Relaxed structures: amorphous Ge0.5Nb0.5O1.37N0.59 on 4H-SiC

The learned potential PET-MAD made the insulator by melting and quenching. DFT then relaxed each cell, the stacks only partly.

A periodic stack with two interfaces, and hydrogen caps where the channel is cut (C120Ge17H24N23Nb17O54Si120), relaxed in r2SCAN:
375
Lattice="9.2284 5.328 0 -9.2284 5.328 0 0 0 48.3349" pbc="T T T"
Si -1.562 2.648 0.04
Si 1.547 2.674 0.045
Si 4.622 2.683 -0.002
Si -3.073 5.316 0.028
Si 6.156 5.324 -0.002
Si -0.003 0.005 0.052
Si 3.035 5.307 0.067
C -0.005 1.784 0.64
C -4.603 4.413 0.621
C -1.541 4.436 0.63
C 4.612 4.448 0.624
C 7.681 4.439 0.633
C -7.665 4.457 0.619
C -6.138 7.098 0.602
C -3.077 7.1 0.583
C 0.003 7.11 0.615
C 3.068 7.104 0.615
C 6.134 7.099 0.63
C 1.509 4.435 0.68
Si -0.002 1.778 2.527
Si -7.684 4.443 2.509
Si -4.613 4.432 2.512
Si -1.536 4.44 2.518
Si 1.528 4.44 2.535
Si 4.617 4.44 2.514
Si -6.149 7.1 2.506
Si -3.072 7.105 2.492
Si 0.001 7.105 2.495
Si 3.073 7.107 2.512
Si 6.147 7.104 2.518
Si -1.541 9.764 2.506
C -1.538 0.888 3.142
C 1.538 0.888 3.142
C -6.152 3.552 3.142
C -3.076 3.552 3.142
C 0 3.552 3.142
C 3.076 3.552 3.142
C 6.152 3.552 3.142
C -4.614 6.216 3.142
C -1.538 6.216 3.142
C 1.538 6.216 3.142
C 4.614 6.216 3.142
C 0 8.88 3.142
Si -1.538 0.888 5.036
Si 1.538 0.888 5.036
Si -6.152 3.552 5.036
Si -3.076 3.552 5.036
Si 0 3.552 5.036
Si 3.076 3.552 5.036
Si 6.152 3.552 5.036
Si -4.614 6.216 5.036
Si -1.538 6.216 5.036
Si 1.538 6.216 5.036
Si 4.614 6.216 5.036
Si 0 8.88 5.036
C -3.076 1.776 5.666
C 0 1.776 5.666
C 3.076 1.776 5.666
C -7.69 4.44 5.666
C -4.614 4.44 5.666
C -1.538 4.44 5.666
C 1.538 4.44 5.666
C 4.614 4.44 5.666
C 7.69 4.44 5.666
C -3.076 7.104 5.666
C 0 7.104 5.666
C 3.076 7.104 5.666
Si -3.076 1.776 7.554
Si 0 1.776 7.554
Si 3.076 1.776 7.554
Si -7.69 4.44 7.554
Si -4.614 4.44 7.554
Si -1.538 4.44 7.554
Si 1.538 4.44 7.554
Si 4.614 4.44 7.554
Si 7.69 4.44 7.554
Si -3.076 7.104 7.554
Si 0 7.104 7.554
Si 3.076 7.104 7.554
C 0 0 8.178
C -4.614 2.664 8.178
C -1.538 2.664 8.178
C 1.538 2.664 8.178
C 4.614 2.664 8.178
C -6.152 5.328 8.178
C -3.076 5.328 8.178
C 0 5.328 8.178
C 3.076 5.328 8.178
C 6.152 5.328 8.178
C -1.538 7.992 8.178
C 1.538 7.992 8.178
Si 0 0 10.071
Si -4.614 2.664 10.071
Si -1.538 2.664 10.071
Si 1.538 2.664 10.071
Si 4.614 2.664 10.071
Si -6.152 5.328 10.071
Si -3.076 5.328 10.071
Si 0 5.328 10.071
Si 3.076 5.328 10.071
Si 6.152 5.328 10.071
Si -1.538 7.992 10.071
Si 1.538 7.992 10.071
C -3.076 1.776 10.702
C 0 1.776 10.702
C 3.076 1.776 10.702
C -7.69 4.44 10.702
C -4.614 4.44 10.702
C -1.538 4.44 10.702
C 1.538 4.44 10.702
C 4.614 4.44 10.702
C 7.69 4.44 10.702
C -3.076 7.104 10.702
C 0 7.104 10.702
C 3.076 7.104 10.702
H -3.076 1.776 11.772
H 0 1.776 11.772
H 3.076 1.776 11.772
H -7.69 4.44 11.772
H -4.614 4.44 11.772
H -1.538 4.44 11.772
H 1.538 4.44 11.772
H 4.614 4.44 11.772
H 7.69 4.44 11.772
H -3.076 7.104 11.772
H 0 7.104 11.772
H 3.076 7.104 11.772
H -3.076 1.776 15.632
H 0 1.776 15.632
H 3.076 1.776 15.632
H -7.69 4.44 15.632
H -4.614 4.44 15.632
H -1.538 4.44 15.632
H 1.538 4.44 15.632
H 4.614 4.44 15.632
H 7.69 4.44 15.632
H -3.076 7.104 15.632
H 0 7.104 15.632
H 3.076 7.104 15.632
C -3.076 1.776 16.702
C 0 1.776 16.702
C 3.076 1.776 16.702
C -7.69 4.44 16.702
C -4.614 4.44 16.702
C -1.538 4.44 16.702
C 1.538 4.44 16.702
C 4.614 4.44 16.702
C 7.69 4.44 16.702
C -3.076 7.104 16.702
C 0 7.104 16.702
C 3.076 7.104 16.702
Si 0 0 17.333
Si -4.614 2.664 17.333
Si -1.538 2.664 17.333
Si 1.538 2.664 17.333
Si 4.614 2.664 17.333
Si -6.152 5.328 17.333
Si -3.076 5.328 17.333
Si 0 5.328 17.333
Si 3.076 5.328 17.333
Si 6.152 5.328 17.333
Si -1.538 7.992 17.333
Si 1.538 7.992 17.333
C 0 0 19.227
C -4.614 2.664 19.227
C -1.538 2.664 19.227
C 1.538 2.664 19.227
C 4.614 2.664 19.227
C -6.152 5.328 19.227
C -3.076 5.328 19.227
C 0 5.328 19.227
C 3.076 5.328 19.227
C 6.152 5.328 19.227
C -1.538 7.992 19.227
C 1.538 7.992 19.227
Si -3.076 1.776 19.85
Si 0 1.776 19.85
Si 3.076 1.776 19.85
Si -7.69 4.44 19.85
Si -4.614 4.44 19.85
Si -1.538 4.44 19.85
Si 1.538 4.44 19.85
Si 4.614 4.44 19.85
Si 7.69 4.44 19.85
Si -3.076 7.104 19.85
Si 0 7.104 19.85
Si 3.076 7.104 19.85
C -3.076 1.776 21.738
C 0 1.776 21.738
C 3.076 1.776 21.738
C -7.69 4.44 21.738
C -4.614 4.44 21.738
C -1.538 4.44 21.738
C 1.538 4.44 21.738
C 4.614 4.44 21.738
C 7.69 4.44 21.738
C -3.076 7.104 21.738
C 0 7.104 21.738
C 3.076 7.104 21.738
Si -1.538 0.888 22.369
Si 1.538 0.888 22.369
Si -6.152 3.552 22.369
Si -3.076 3.552 22.369
Si 0 3.552 22.369
Si 3.076 3.552 22.369
Si 6.152 3.552 22.369
Si -4.614 6.216 22.369
Si -1.538 6.216 22.369
Si 1.538 6.216 22.369
Si 4.614 6.216 22.369
Si 0 8.88 22.369
C -1.538 0.888 24.262
C 1.538 0.888 24.262
C -6.152 3.552 24.262
C -3.076 3.552 24.262
C 0 3.552 24.262
C 3.076 3.552 24.262
C 6.152 3.552 24.262
C -4.614 6.216 24.262
C -1.538 6.216 24.262
C 1.538 6.216 24.262
C 4.614 6.216 24.262
C 0 8.88 24.262
Si 0.003 1.777 24.872
Si 3.078 1.777 24.869
Si -4.618 4.442 24.868
Si -1.533 4.437 24.881
Si 1.536 4.446 24.893
Si 4.619 4.444 24.929
Si 7.685 4.443 24.898
Si -3.07 7.098 24.877
Si 0.001 7.104 24.877
Si 3.071 7.092 24.935
Si 6.148 7.105 24.895
Si 1.539 9.755 24.884
C 0.012 1.774 26.747
C 3.083 1.783 26.736
C -4.632 4.453 26.738
C -0.01 7.104 26.733
C -3.09 1.796 26.782
C -1.527 4.425 26.775
C 1.524 4.45 26.776
C 7.681 4.455 26.804
C -3.056 7.082 26.761
C 1.541 9.735 26.775
C 4.636 4.438 26.883
C 3.065 7.069 26.889
Si -9.208 5.33 27.331
Si -6.179 5.336 27.328
Si -3.071 5.297 27.342
Si -1.521 2.648 27.367
Si -4.635 2.697 27.4
Si 1.544 2.675 27.362
Si -0.013 5.347 27.382
Si -4.585 7.952 27.366
Si -1.53 7.991 27.378
Si 3.049 5.261 27.523
Si 6.177 5.382 27.489
Si 1.493 7.958 27.471
O -1.498 2.633 29.008
O 1.609 2.682 28.975
O -4.652 2.89 29.03
O -3.117 5.23 28.997
O -9.116 5.381 28.959
O -6.244 5.409 28.996
O -0.082 5.518 29.034
O -4.52 7.781 29.012
O -1.477 7.933 29.013
O 6.29 5.58 29.14
O 1.25 7.894 29.089
O 2.95 5.031 29.163
Ge -5.222 6.492 29.948
Ge -3.781 4.003 30.091
Ge -2.156 1.484 30.174
Nb -0.254 7.024 30.199
Ge 2.297 3.764 30.254
Nb -8.589 5.076 30.741
O 3.04 2.196 30.976
O -4.596 5.269 31.077
N -3.009 2.798 31.196
O 0.763 3.708 31.18
O 0.193 8.752 31.273
N -0.952 0.735 31.373
O -1.771 6.675 31.396
O 0.879 6.297 31.726
O 3.445 7.464 31.724
O 3.054 4.593 31.83
O -7.36 5.594 32.047
N 5.663 5.666 32.32
Ge 5.07 7.4 32.428
Ge 4.548 4.245 32.755
Ge 7.388 5.432 32.832
Ge 2.136 6.969 32.75
N -4.284 7.746 32.769
Ge -2.495 7.321 32.857
Nb 0.95 4.236 32.974
Nb -6.112 6.772 33.026
O -1.832 8.985 33.041
N 2.066 2.82 33.803
O -0.675 4.242 33.892
O 1.906 8.324 33.943
N -4.345 2.879 34.026
N 1.836 5.722 34.091
O -5.729 5.476 34.342
O 4.365 4.599 34.459
O 7.936 5.545 34.484
N -1.703 6.935 34.481
Nb -5.616 3.655 35.008
Nb -1.478 9.006 35.204
Ge 2.854 4.246 35.337
Nb -1.315 5.245 35.493
Nb 1.204 7.094 35.609
O 0.184 8.647 36.059
O -2.049 3.442 36.206
O 2.85 7.47 36.26
O 6.544 3.784 36.394
N 0.233 5.637 36.372
O -4.839 4.138 36.741
O -2.531 5.789 37.092
Nb -3.148 4.127 37.488
N 0.146 2.831 38.717
N 0.455 1.792 38.864
O -2.9 3.407 39.224
Ge -3.074 3.325 40.964
O -4.681 3.925 41.283
O -1.711 4.205 41.723
N -2.729 1.818 41.876
O -6.834 5.339 41.917
O 1.069 8.652 42.043
O 0.095 1.758 42.093
O 4.805 4.929 42.147
O -1.162 9.934 42.148
O 3.122 6.851 42.199
Nb 3.039 8.715 42.325
Nb -8.472 5.356 42.686
Nb 6.428 5.487 42.815
Ge -0.631 8.092 42.801
Nb -1.155 2.852 42.983
Ge 3.586 5.581 43.41
O 6.236 3.774 44.075
N -5.824 3.61 44.202
N 3.202 3.941 44.204
O 0.087 9.158 44.215
O 1.263 0.883 44.275
O -1.717 1.284 44.344
O 5.079 6.312 44.272
N -4.521 6.438 44.276
N -0.068 3.658 44.445
O -2.762 4.018 44.513
O 2.291 6.332 44.565
Nb 4.789 2.946 44.828
Nb -4.545 4.894 45.226
Nb 1.561 4.402 45.501
Nb 0.192 1.662 45.619
Ge 2.921 7.707 45.564
Ge -1.476 4.309 45.792
Ge 6.067 6.934 45.752
Ge -0.096 8.912 45.975
N 4.57 7.861 46.503
N -1.653 2.59 46.596
N 1.474 2.726 46.641
N -0.065 5.191 46.577
N -1.503 8.04 46.55
N 1.525 8.154 46.594
N 0.026 0.024 46.654
O 4.609 2.78 46.7
O -3.011 5.161 46.692
O -5.798 5.291 46.667
O 6.125 5.433 46.687
O 2.803 5.26 46.798
Si -1.535 7.993 48.228
Si -6.103 5.322 48.302
Si -0.01 5.342 48.315
Si 1.537 8.004 48.328
Si 4.597 7.963 48.303

A periodic stack with two interfaces, and hydrogen caps where the channel is cut (C120Ge17H24N23Nb17O54Si120), relaxed in r2SCAN:
375
Lattice="9.2284 5.328 0 -9.2284 5.328 0 0 0 45.3642" pbc="T T T"
Si -6.121 5.311 0.002
Si -3.033 5.333 0.034
Si 6.14 5.324 0.023
Si 4.632 7.976 0.01
Si -1.527 2.66 0.107
Si 0.001 5.306 0.071
C 0.036 1.8 0.627
C -4.591 4.443 0.614
C 1.561 4.448 0.624
C 4.608 4.441 0.648
C -7.685 4.467 0.598
C 7.709 4.468 0.595
C -6.141 7.097 0.564
C -3.08 7.117 0.61
C -0.007 7.118 0.581
C 3.068 7.11 0.592
C -1.534 4.441 0.695
C 6.154 7.095 0.663
Si 0.013 1.776 2.513
Si -7.692 4.448 2.5
Si -4.61 4.44 2.517
Si -1.54 4.44 2.549
Si 1.546 4.438 2.514
Si 4.612 4.438 2.516
Si 7.696 4.446 2.497
Si -6.151 7.101 2.493
Si -3.079 7.109 2.506
Si -0.002 7.109 2.499
Si 3.074 7.101 2.5
Si 6.149 7.098 2.531
C -1.538 0.888 3.142
C 1.538 0.888 3.142
C -6.152 3.552 3.142
C -3.076 3.552 3.142
C 0 3.552 3.142
C 3.076 3.552 3.142
C 6.152 3.552 3.142
C -4.614 6.216 3.142
C -1.538 6.216 3.142
C 1.538 6.216 3.142
C 4.614 6.216 3.142
C 0 8.88 3.142
Si -1.538 0.888 5.036
Si 1.538 0.888 5.036
Si -6.152 3.552 5.036
Si -3.076 3.552 5.036
Si 0 3.552 5.036
Si 3.076 3.552 5.036
Si 6.152 3.552 5.036
Si -4.614 6.216 5.036
Si -1.538 6.216 5.036
Si 1.538 6.216 5.036
Si 4.614 6.216 5.036
Si 0 8.88 5.036
C -3.076 1.776 5.666
C 0 1.776 5.666
C 3.076 1.776 5.666
C -7.69 4.44 5.666
C -4.614 4.44 5.666
C -1.538 4.44 5.666
C 1.538 4.44 5.666
C 4.614 4.44 5.666
C 7.69 4.44 5.666
C -3.076 7.104 5.666
C 0 7.104 5.666
C 3.076 7.104 5.666
Si -3.076 1.776 7.554
Si 0 1.776 7.554
Si 3.076 1.776 7.554
Si -7.69 4.44 7.554
Si -4.614 4.44 7.554
Si -1.538 4.44 7.554
Si 1.538 4.44 7.554
Si 4.614 4.44 7.554
Si 7.69 4.44 7.554
Si -3.076 7.104 7.554
Si 0 7.104 7.554
Si 3.076 7.104 7.554
C 0 0 8.178
C -4.614 2.664 8.178
C -1.538 2.664 8.178
C 1.538 2.664 8.178
C 4.614 2.664 8.178
C -6.152 5.328 8.178
C -3.076 5.328 8.178
C 0 5.328 8.178
C 3.076 5.328 8.178
C 6.152 5.328 8.178
C -1.538 7.992 8.178
C 1.538 7.992 8.178
Si 0 0 10.071
Si -4.614 2.664 10.071
Si -1.538 2.664 10.071
Si 1.538 2.664 10.071
Si 4.614 2.664 10.071
Si -6.152 5.328 10.071
Si -3.076 5.328 10.071
Si 0 5.328 10.071
Si 3.076 5.328 10.071
Si 6.152 5.328 10.071
Si -1.538 7.992 10.071
Si 1.538 7.992 10.071
C -3.076 1.776 10.702
C 0 1.776 10.702
C 3.076 1.776 10.702
C -7.69 4.44 10.702
C -4.614 4.44 10.702
C -1.538 4.44 10.702
C 1.538 4.44 10.702
C 4.614 4.44 10.702
C 7.69 4.44 10.702
C -3.076 7.104 10.702
C 0 7.104 10.702
C 3.076 7.104 10.702
H -3.076 1.776 11.772
H 0 1.776 11.772
H 3.076 1.776 11.772
H -7.69 4.44 11.772
H -4.614 4.44 11.772
H -1.538 4.44 11.772
H 1.538 4.44 11.772
H 4.614 4.44 11.772
H 7.69 4.44 11.772
H -3.076 7.104 11.772
H 0 7.104 11.772
H 3.076 7.104 11.772
H -3.076 1.776 15.632
H 0 1.776 15.632
H 3.076 1.776 15.632
H -7.69 4.44 15.632
H -4.614 4.44 15.632
H -1.538 4.44 15.632
H 1.538 4.44 15.632
H 4.614 4.44 15.632
H 7.69 4.44 15.632
H -3.076 7.104 15.632
H 0 7.104 15.632
H 3.076 7.104 15.632
C -3.076 1.776 16.702
C 0 1.776 16.702
C 3.076 1.776 16.702
C -7.69 4.44 16.702
C -4.614 4.44 16.702
C -1.538 4.44 16.702
C 1.538 4.44 16.702
C 4.614 4.44 16.702
C 7.69 4.44 16.702
C -3.076 7.104 16.702
C 0 7.104 16.702
C 3.076 7.104 16.702
Si 0 0 17.333
Si -4.614 2.664 17.333
Si -1.538 2.664 17.333
Si 1.538 2.664 17.333
Si 4.614 2.664 17.333
Si -6.152 5.328 17.333
Si -3.076 5.328 17.333
Si 0 5.328 17.333
Si 3.076 5.328 17.333
Si 6.152 5.328 17.333
Si -1.538 7.992 17.333
Si 1.538 7.992 17.333
C 0 0 19.227
C -4.614 2.664 19.227
C -1.538 2.664 19.227
C 1.538 2.664 19.227
C 4.614 2.664 19.227
C -6.152 5.328 19.227
C -3.076 5.328 19.227
C 0 5.328 19.227
C 3.076 5.328 19.227
C 6.152 5.328 19.227
C -1.538 7.992 19.227
C 1.538 7.992 19.227
Si -3.076 1.776 19.85
Si 0 1.776 19.85
Si 3.076 1.776 19.85
Si -7.69 4.44 19.85
Si -4.614 4.44 19.85
Si -1.538 4.44 19.85
Si 1.538 4.44 19.85
Si 4.614 4.44 19.85
Si 7.69 4.44 19.85
Si -3.076 7.104 19.85
Si 0 7.104 19.85
Si 3.076 7.104 19.85
C -3.076 1.776 21.738
C 0 1.776 21.738
C 3.076 1.776 21.738
C -7.69 4.44 21.738
C -4.614 4.44 21.738
C -1.538 4.44 21.738
C 1.538 4.44 21.738
C 4.614 4.44 21.738
C 7.69 4.44 21.738
C -3.076 7.104 21.738
C 0 7.104 21.738
C 3.076 7.104 21.738
Si -1.538 0.888 22.369
Si 1.538 0.888 22.369
Si -6.152 3.552 22.369
Si -3.076 3.552 22.369
Si 0 3.552 22.369
Si 3.076 3.552 22.369
Si 6.152 3.552 22.369
Si -4.614 6.216 22.369
Si -1.538 6.216 22.369
Si 1.538 6.216 22.369
Si 4.614 6.216 22.369
Si 0 8.88 22.369
C -1.538 0.888 24.262
C 1.538 0.888 24.262
C -6.152 3.552 24.262
C -3.076 3.552 24.262
C 0 3.552 24.262
C 3.076 3.552 24.262
C 6.152 3.552 24.262
C -4.614 6.216 24.262
C -1.538 6.216 24.262
C 1.538 6.216 24.262
C 4.614 6.216 24.262
C 0 8.88 24.262
Si 0.006 1.777 24.887
Si 3.07 1.771 24.927
Si -4.617 4.442 24.928
Si -1.545 4.438 24.882
Si 1.535 4.433 24.867
Si 4.622 4.431 24.885
Si -3.077 7.097 24.895
Si -0.007 7.108 24.898
Si 3.075 7.105 24.858
Si 6.15 7.101 24.893
Si -1.542 9.763 24.907
Si 1.541 9.764 24.908
C 1.53 4.434 26.743
C 3.068 7.09 26.707
C 0.01 1.77 26.767
C -1.55 4.425 26.762
C 4.625 4.412 26.772
C -3.084 7.083 26.756
C -0.023 7.11 26.805
C 6.14 7.089 26.782
C 1.535 9.747 26.824
C -1.548 9.756 26.817
C 3.053 1.767 26.851
C -4.629 4.429 26.861
Si -0.012 5.329 27.306
Si 3.09 5.317 27.262
Si -1.541 2.633 27.378
Si 6.137 5.32 27.427
Si 9.221 5.324 27.353
Si 4.586 7.947 27.398
Si -4.601 7.954 27.422
Si 1.544 7.951 27.401
Si 1.52 2.683 27.487
Si -6.173 5.317 27.516
Si -3.073 5.334 27.458
Si -1.587 7.972 27.479
O 3.016 5.306 28.917
O 0.002 0.181 29.018
O 0.007 5.232 29.011
O 6.086 5.361 29.043
O 4.404 7.74 29.016
O -4.462 7.849 29.037
O 1.695 7.788 29.024
N -1.447 2.673 29.101
O -1.746 7.934 29.09
N 1.393 2.838 29.244
O -6.271 5.302 29.159
N -2.891 5.407 29.187
Ge -1.582 4.348 29.727
Ge 1.609 4.534 29.77
Nb -0.173 1.508 30.275
Nb 3.057 7.185 30.279
Nb -3.173 7.27 30.402
Ge 6.07 5.348 30.779
O 1.855 5.725 31.018
Nb -6.255 5.413 31.102
O 6.05 3.67 31.272
O -0.845 3.978 31.321
O 7.627 6.077 31.28
N -4.742 6.327 31.309
O 3.063 8.71 31.287
O 1.32 1.131 31.378
N 4.657 6.301 31.437
O -1.871 6.45 31.631
Ge -1.088 5.235 32.587
Ge 4.845 6.886 33.102
O -3.118 2.744 33.308
O -6.518 4.931 33.305
O 0.464 5.63 33.339
O 5.675 5.492 34.044
O 3.524 7.639 34.054
N -1.646 4.803 34.26
O -2.73 8.018 34.537
N 3.646 3.117 34.778
Ge -2.848 3.624 34.821
Nb -6.14 4.046 34.784
Ge 5.197 3.845 34.98
O 0.95 3.546 35.1
Nb 0.157 5.298 35.208
O -4.388 4.406 35.313
O -0.136 7.255 35.301
Ge 6.89 5.853 35.495
N 8.535 5.005 35.604
Nb 2.325 2.587 35.894
O -6.972 5.966 35.859
Nb -1.427 8.423 35.855
N -2.626 2.223 36.059
O 1.895 8.753 36.332
N 6.034 4.55 36.438
O 1.681 5.861 36.514
O -1.006 4.724 36.693
Nb -8.632 5.58 37.022
N 0.055 1.961 37.186
O 4.101 6.933 37.239
Nb 2.267 7.307 37.527
N -1.774 7.835 37.634
O 2.901 3.062 37.669
Ge 5.753 7.288 37.725
Ge -0.856 3.412 37.853
O -4.47 5.946 38.318
Ge -2.868 6.732 38.573
N -0.228 9.95 38.617
N -2.549 3.19 38.656
O 6.148 5.889 38.743
O -7.133 5.995 38.828
Nb 6.913 4.204 38.937
O 3.025 8.571 38.872
O 0.259 3.959 39.098
O 1.07 6.753 39.059
Nb -5.599 7.369 39.078
N -3.861 8.28 39.162
N -1.866 5.647 39.542
Ge -8.343 5.265 39.918
Nb 0.152 5.556 40.142
Ge -2.714 4.164 40.21
Ge 3.272 8.694 40.558
O 0.105 1.216 40.834
O -2.004 9.353 40.805
O 3.062 2.386 40.909
N -4.399 4.251 41.075
O 3.506 7.076 41.222
N 1.774 9.577 41.175
O 1.583 4.673 41.345
N -1.372 3.848 41.484
N 6.44 6.742 41.535
O -3.335 7.045 41.588
O 4.572 4.446 41.714
O -0.549 6.458 41.687
Nb -1.113 1.874 42.135
Nb 2.788 3.691 42.305
Nb -3.032 8.559 42.325
Nb 4.819 6.343 42.409
Ge -1.379 5.249 42.702
Ge -4.376 4.315 42.916
Ge 1.38 9.785 42.919
N 0.095 0.201 43.53
N -4.548 2.649 43.647
O -6.033 5.089 43.632
N -2.983 5.225 43.649
O 1.717 2.823 43.66
O 4.567 2.795 43.675
O 3.163 5.296 43.683
O -1.76 8.065 43.708
O 1.496 8.199 43.698
O -0.056 5.125 43.829
O 6.027 5.298 43.758
O -1.49 2.578 43.859
Si 0.004 0.059 45.275
Si 1.562 2.691 45.322
Si 4.615 2.691 45.315
Si 3.09 5.33 45.338
Si -1.56 8.025 45.343
Si 1.532 8.019 45.338
